Relaxed surfaces of NbScZrAl3 (R3m)

Miller indices refer to the conventional cell with roughly a = 5.4 Å, c = 13.4 Å. A slab's termination, or an adsorbate's site, needn't be the most stable one. Unless it was free, the lattice is the bulk crystal's, which may come from another functional.

A (10-11) slab (18 Al, 6 Nb, 6 Sc and 6 Zr atoms), relaxed in r2SCAN with the first 12 atoms held:
36
Lattice="5.4206 0 0 0 9.4306 0 0 0 26.6359" pbc="T T F"
Sc 0 1.584 11.928
Sc 2.71 6.299 11.928
Al 0 4.698 12.497
Al 2.71 9.414 12.497
Zr 2.71 3.07 13.064
Zr 0 7.785 13.064
Al 1.36 0.759 14.704
Al 4.061 0.759 14.704
Nb 0 3.115 14.708
Al 1.35 5.475 14.704
Al 4.07 5.475 14.704
Nb 2.71 7.83 14.708
Sc 0 4.686 7.753
Sc 2.71 9.401 7.753
Al 2.71 3.175 7.94
Al 0 7.89 7.94
Zr 0 1.529 8.782
Zr 2.71 6.244 8.782
Nb 2.71 1.527 10.228
Nb 0 6.242 10.228
Al 1.374 3.895 10.279
Al 4.047 3.895 10.279
Al 1.336 8.611 10.279
Al 4.084 8.611 10.279
Sc 2.71 3.161 16.36
Sc 0 7.877 16.36
Al 0 1.492 16.911
Al 2.71 6.207 16.911
Zr 0 4.607 17.574
Zr 2.71 9.323 17.574
Al 1.378 2.31 19.057
Al 4.043 2.31 19.057
Nb 2.71 4.653 19.059
Al 1.333 7.025 19.057
Al 4.088 7.025 19.057
Nb 0 9.368 19.059

A (10-11) slab (36 Al, 12 Nb, 12 Sc and 12 Zr atoms), relaxed in r2SCAN with the first 32 atoms held:
72
Lattice="9.4306 0 0 0 10.8412 0 0 0 28.2851" pbc="T T F"
Sc 1.584 0 11.928
Sc 6.299 2.71 11.928
Sc 1.584 5.421 11.928
Sc 6.299 8.131 11.928
Al 4.698 0 12.497
Al 9.414 2.71 12.497
Al 4.698 5.421 12.497
Al 9.414 8.131 12.497
Zr 7.785 0 13.064
Zr 3.07 2.71 13.064
Zr 7.785 5.421 13.064
Zr 3.07 8.131 13.064
Nb 3.115 0 14.708
Al 0.759 1.36 14.704
Al 5.475 1.35 14.704
Nb 7.83 2.71 14.708
Al 0.759 4.061 14.704
Al 5.475 4.07 14.704
Nb 3.115 5.421 14.708
Al 0.759 6.781 14.704
Al 5.475 6.771 14.704
Nb 7.83 8.131 14.708
Al 0.759 9.481 14.704
Al 5.475 9.491 14.704
Sc 7.857 0 16.357
Sc 3.142 2.71 16.357
Sc 7.857 5.421 16.357
Sc 3.142 8.131 16.357
Al 1.541 0 16.926
Al 6.256 2.71 16.926
Al 1.541 5.421 16.926
Al 6.256 8.131 16.926
Sc 0.017 8.142 7.772
Sc 4.732 10.828 7.773
Al 3.153 8.294 8
Al 7.865 10.677 8
Al 3.266 2.587 8.059
Al 7.983 5.542 8.058
Zr 1.486 0.027 8.751
Zr 6.271 2.708 8.788
Zr 1.559 5.418 8.787
Zr 6.202 8.101 8.751
Nb 6.245 0.022 10.228
Nb 1.547 2.73 10.216
Nb 6.263 5.404 10.207
Nb 1.53 8.108 10.223
Al 8.608 1.346 10.267
Al 3.894 1.376 10.326
Al 3.896 4.045 10.273
Al 8.61 4.085 10.272
Al 3.892 6.784 10.269
Al 8.609 6.755 10.328
Al 3.893 9.471 10.307
Al 8.609 9.5 10.307
Zr 4.609 5.438 17.475
Zr 9.324 8.114 17.471
Zr 4.627 0.004 17.558
Zr 9.344 2.707 17.562
Al 7.041 1.325 19.059
Al 2.325 1.386 19.058
Nb 4.672 2.753 19.075
Al 2.343 4.049 19.133
Al 7.033 4.074 19.122
Nb 9.389 5.471 19.082
Nb 4.673 8.08 19.08
Al 2.319 9.479 19.12
Al 7.058 9.503 19.132
Nb 9.387 10.799 19.075
Al 2.327 6.786 19.169
Al 7.043 6.766 19.167
Sc 4.707 5.413 20.481
Sc 9.422 8.14 20.479

A (11-20) slab (24 Al, 8 Nb, 8 Sc and 8 Zr atoms), relaxed in r2SCAN:
48
Lattice="9.3888 0 0 -3.1296 8.8962 0 0 0 25.8316" pbc="T T F"
Al 8.482 2.368 7.697
Al 2.223 6.816 7.697
Al 1.532 2.183 8.843
Al 4.662 6.631 8.843
Nb 9.288 0.023 8.903
Nb 3.029 4.471 8.903
Zr 6.374 0.467 9.009
Sc 6.305 3.946 8.99
Zr 0.115 4.915 9.009
Sc 0.046 8.394 8.99
Al 3.944 2.216 10.085
Al -2.315 6.664 10.085
Al -0.731 2.175 10.307
Al 2.399 6.624 10.307
Nb 4.716 -0.001 11.513
Zr 1.555 0.475 11.51
Nb -1.543 4.447 11.513
Zr 4.685 4.924 11.51
Al 6.261 2.228 11.589
Sc 1.58 3.891 11.578
Al 0.001 6.676 11.589
Sc 4.709 8.339 11.578
Al 3.898 2.238 12.843
Al 7.027 6.687 12.843
Al 8.592 2.238 12.989
Al 2.333 6.687 12.989
Al 1.566 2.228 14.242
Al 4.696 6.676 14.242
Nb 0.021 -0.001 14.318
Zr 6.25 0.475 14.321
Sc 6.274 3.891 14.254
Nb 3.151 4.447 14.318
Zr -0.01 4.924 14.321
Sc 0.015 8.339 14.254
Al 3.963 2.175 15.525
Al -2.296 6.624 15.525
Al -0.751 2.216 15.747
Al 2.379 6.664 15.747
Zr 1.68 0.467 16.822
Sc 1.611 3.946 16.842
Zr 4.809 4.915 16.822
Sc 4.74 8.394 16.842
Nb 4.593 0.023 16.929
Nb 7.723 4.471 16.929
Al 6.227 2.183 16.988
Al -0.032 6.631 16.988
Al 3.787 2.368 18.135
Al 6.917 6.816 18.135

A (02-21) slab (18 Al, 6 Nb, 6 Sc and 6 Zr atoms, net moment 1.8 μB), relaxed in r2SCAN with the first 12 atoms held:
36
Lattice="5.4206 0 0 -2.7103 9.0328 0 0 0 28.0125" pbc="T T F"
Zr 2.71 4.062 12.123
Al 1.36 1.244 12.419
Al 4.061 1.244 12.419
Al 0 5.759 12.428
Sc 2.71 7.434 12.716
Nb 0 3.295 13.577
Zr 0 8.172 14.435
Al 0 0.836 14.739
Al -1.35 5.354 14.731
Al 1.35 5.354 14.731
Sc 2.71 2.511 15.028
Nb 2.71 7.405 15.889
Zr 0 4.827 7.715
Al 2.71 6.673 7.78
Al 1.316 1.999 7.877
Al 4.104 1.999 7.877
Sc 0 8.199 8.257
Nb 2.71 4.153 8.866
Zr 2.71 8.996 9.802
Al 2.71 1.654 10.104
Al -1.366 6.167 10.094
Al 1.366 6.167 10.094
Sc 0 3.307 10.387
Nb 0 8.212 11.291
Zr 0 3.244 16.73
Al 1.354 0.436 17.043
Al 4.066 0.436 17.043
Al 2.71 4.921 17.031
Sc 0 6.624 17.383
Nb 2.71 2.484 18.193
Zr 2.71 7.311 18.98
Al -1.33 4.539 19.331
Al 1.33 4.539 19.331
Al 2.71 0.028 19.407
Sc 0 1.683 19.495
Nb 0 6.623 20.379

A (11-23) slab (30 Al, 10 Nb, 10 Sc and 10 Zr atoms), relaxed in r2SCAN with the first 22 atoms held:
60
Lattice="9.3888 0 0 -3.1296 10.4176 0 0 0 25.6753" pbc="T T F"
Nb 4.694 1.409 10.97
Al -0.78 4.019 10.968
Al 3.915 4.014 10.976
Nb 3.13 6.618 10.97
Al -2.344 9.228 10.968
Al 2.35 9.223 10.976
Zr 1.565 1.839 11.232
Zr 0 7.048 11.232
Al 6.254 3.312 12.129
Al 4.689 8.52 12.129
Sc 1.565 4.762 13.013
Sc 0 9.971 13.013
Nb 0 -0.001 13.284
Al -0.78 2.604 13.29
Al 3.915 2.609 13.282
Nb -1.565 5.208 13.284
Al -2.344 7.813 13.29
Al 2.35 7.818 13.282
Zr 6.259 0.429 13.546
Zr 4.694 5.638 13.546
Al 1.559 1.901 14.444
Al -0.006 7.11 14.444
Al 7.773 0.971 7.7
Al 6.209 6.18 7.7
Al 5.556 0.17 8.649
Sc 3.113 2.308 8.563
Al 3.992 5.379 8.649
Sc 1.548 7.516 8.563
Al 0.715 0.225 8.657
Nb -0.037 2.793 8.741
Al -0.85 5.434 8.657
Nb -1.602 8.001 8.741
Zr 6.311 3.203 9.024
Zr 4.746 8.412 9.024
Al 1.565 4.698 9.809
Al 0 9.907 9.809
Sc 7.85 0.946 10.76
Sc 6.285 6.155 10.76
Sc 6.28 3.334 15.318
Sc 4.715 8.543 15.318
Al 3.943 1.141 15.58
Al 8.577 1.224 15.592
Al 2.378 6.35 15.58
Al 7.012 6.432 15.592
Nb 3.158 3.736 15.702
Nb 1.594 8.945 15.702
Zr -0.04 4.2 15.874
Zr -1.605 9.409 15.874
Al 6.258 0.488 16.801
Al 4.694 5.697 16.801
Sc 1.565 1.911 17.488
Sc 0 7.119 17.488
Nb 7.798 2.489 17.823
Nb 6.233 7.697 17.823
Al 7.095 5.045 17.899
Al 2.199 5.066 17.92
Al 0.634 10.275 17.92
Al 5.53 10.254 17.899
Zr 4.797 2.846 17.967
Zr 3.232 8.055 17.967

A (21-31) slab (36 Al, 12 Nb, 12 Sc and 12 Zr atoms), relaxed in r2SCAN with the first 28 atoms held:
72
Lattice="10.8775 0 0 2.7737 11.8326 0 0 0 25.3216" pbc="T T F"
Al 6.847 10.893 10.786
Al 12.286 10.893 10.786
Zr 4.049 4.014 11.018
Zr 9.487 4.014 11.018
Al 2.718 1.247 11.669
Nb 5.438 1.241 11.67
Al 8.157 1.247 11.669
Nb 10.877 1.241 11.67
Al 4.11 7.158 11.675
Al 9.548 7.158 11.675
Sc 4.147 10.29 12.325
Sc 9.586 10.29 12.325
Al 1.372 3.419 12.545
Al 6.811 3.419 12.545
Zr 6.786 8.372 12.777
Zr 12.225 8.372 12.777
Nb 2.737 5.599 13.429
Al 5.456 5.605 13.428
Nb 8.175 5.599 13.429
Al 10.894 5.605 13.428
Al 6.847 11.516 13.434
Al 12.286 11.516 13.434
Sc 4.111 2.815 14.084
Sc 9.55 2.815 14.084
Al 4.11 7.777 14.304
Al 9.548 7.777 14.304
Zr 1.311 0.898 14.535
Zr 6.75 0.898 14.535
Zr 6.852 7.112 7.815
Zr 12.291 7.112 7.815
Al 5.421 4.389 8.215
Al 10.859 4.389 8.215
Al 6.88 10.444 8.195
Al 12.319 10.444 8.195
Nb 2.687 4.484 8.26
Nb 8.126 4.484 8.26
Sc 4.142 1.587 8.951
Sc 9.581 1.587 8.951
Al 4.109 6.541 9.035
Al 9.548 6.541 9.035
Zr 4.101 11.473 9.372
Zr 9.54 11.473 9.372
Al 1.368 2.765 9.839
Al 6.807 2.765 9.839
Nb 5.503 8.725 9.849
Nb 10.942 8.725 9.849
Al 2.761 8.749 9.932
Al 8.2 8.749 9.932
Sc 1.416 5.914 10.593
Sc 6.855 5.914 10.593
Al 1.378 3.989 15.148
Al 6.816 3.989 15.148
Al 2.779 9.943 15.175
Al 8.218 9.943 15.175
Nb 5.478 9.959 15.223
Nb 10.917 9.959 15.223
Sc 6.901 7.162 15.809
Sc 12.34 7.162 15.809
Al 4.103 0.337 16.105
Al 9.542 0.337 16.105
Zr 4.076 5.224 16.217
Zr 9.515 5.224 16.217
Nb 5.44 2.522 16.889
Nb 10.879 2.522 16.889
Al 4.25 8.197 16.905
Al 9.689 8.197 16.905
Al 2.704 2.504 16.969
Al 8.143 2.504 16.969
Sc 4.192 11.499 17.337
Sc 9.631 11.499 17.337
Al 1.371 4.792 17.617
Al 6.81 4.792 17.617

A (01-12) slab (36 Al, 12 Nb, 12 Sc and 12 Zr atoms), relaxed in r2SCAN with the first 28 atoms held:
72
Lattice="10.8412 0 0 0 10.8775 0 0 0 26.518" pbc="T T F"
Sc 2.71 4.111 11.339
Sc 8.131 4.111 11.339
Sc 2.71 9.55 11.339
Sc 8.131 9.55 11.339
Al 1.35 1.372 12.279
Al 4.07 1.372 12.279
Al 6.771 1.372 12.279
Al 9.491 1.372 12.279
Al 1.35 6.811 12.279
Al 4.07 6.811 12.279
Al 6.771 6.811 12.279
Al 9.491 6.811 12.279
Zr 0 4.049 13.209
Zr 5.421 4.049 13.209
Zr 0 9.487 13.209
Zr 5.421 9.487 13.209
Al 2.71 0.017 14.206
Al 8.131 0.017 14.206
Nb 2.71 2.737 14.199
Nb 8.131 2.737 14.199
Al 2.71 5.456 14.206
Al 8.131 5.456 14.206
Nb 2.71 8.175 14.199
Nb 8.131 8.175 14.199
Sc 0 1.41 15.179
Sc 5.421 1.41 15.179
Sc 0 6.848 15.179
Sc 5.421 6.848 15.179
Sc 0 1.322 7.749
Sc 0 6.761 7.749
Al 1.396 4.033 8.392
Al 9.445 4.032 8.39
Al 1.396 9.472 8.392
Al 9.445 9.471 8.39
Al 3.954 4.135 8.604
Al 6.888 4.133 8.605
Al 3.954 9.574 8.604
Al 6.888 9.572 8.605
Zr 2.659 1.302 9.432
Zr 8.18 1.301 9.434
Zr 2.659 6.741 9.432
Zr 8.18 6.74 9.434
Nb 0.001 0.025 10.347
Al 5.421 2.721 10.322
Nb 0.001 5.463 10.347
Al 5.421 8.159 10.322
Nb 5.421 0.009 10.374
Al -0.001 2.735 10.354
Nb 5.421 5.448 10.374
Al -0.001 8.174 10.354
Al 1.328 4.145 16.067
Al 4.091 4.146 16.065
Al 6.766 4.147 16.126
Al 9.497 4.144 16.125
Al 1.328 9.584 16.067
Al 4.091 9.584 16.065
Al 6.766 9.586 16.126
Al 9.497 9.583 16.125
Zr 2.71 1.359 16.967
Zr 8.134 1.46 16.973
Zr 2.71 6.798 16.967
Zr 8.134 6.899 16.973
Nb 0.09 0.084 17.985
Nb 5.325 0.082 17.982
Al 0.083 2.744 18.045
Al 5.336 2.745 18.048
Nb 0.09 5.522 17.985
Nb 5.325 5.521 17.982
Al 0.083 8.183 18.045
Al 5.336 8.184 18.048
Sc 2.711 4.153 18.716
Sc 2.711 9.592 18.716
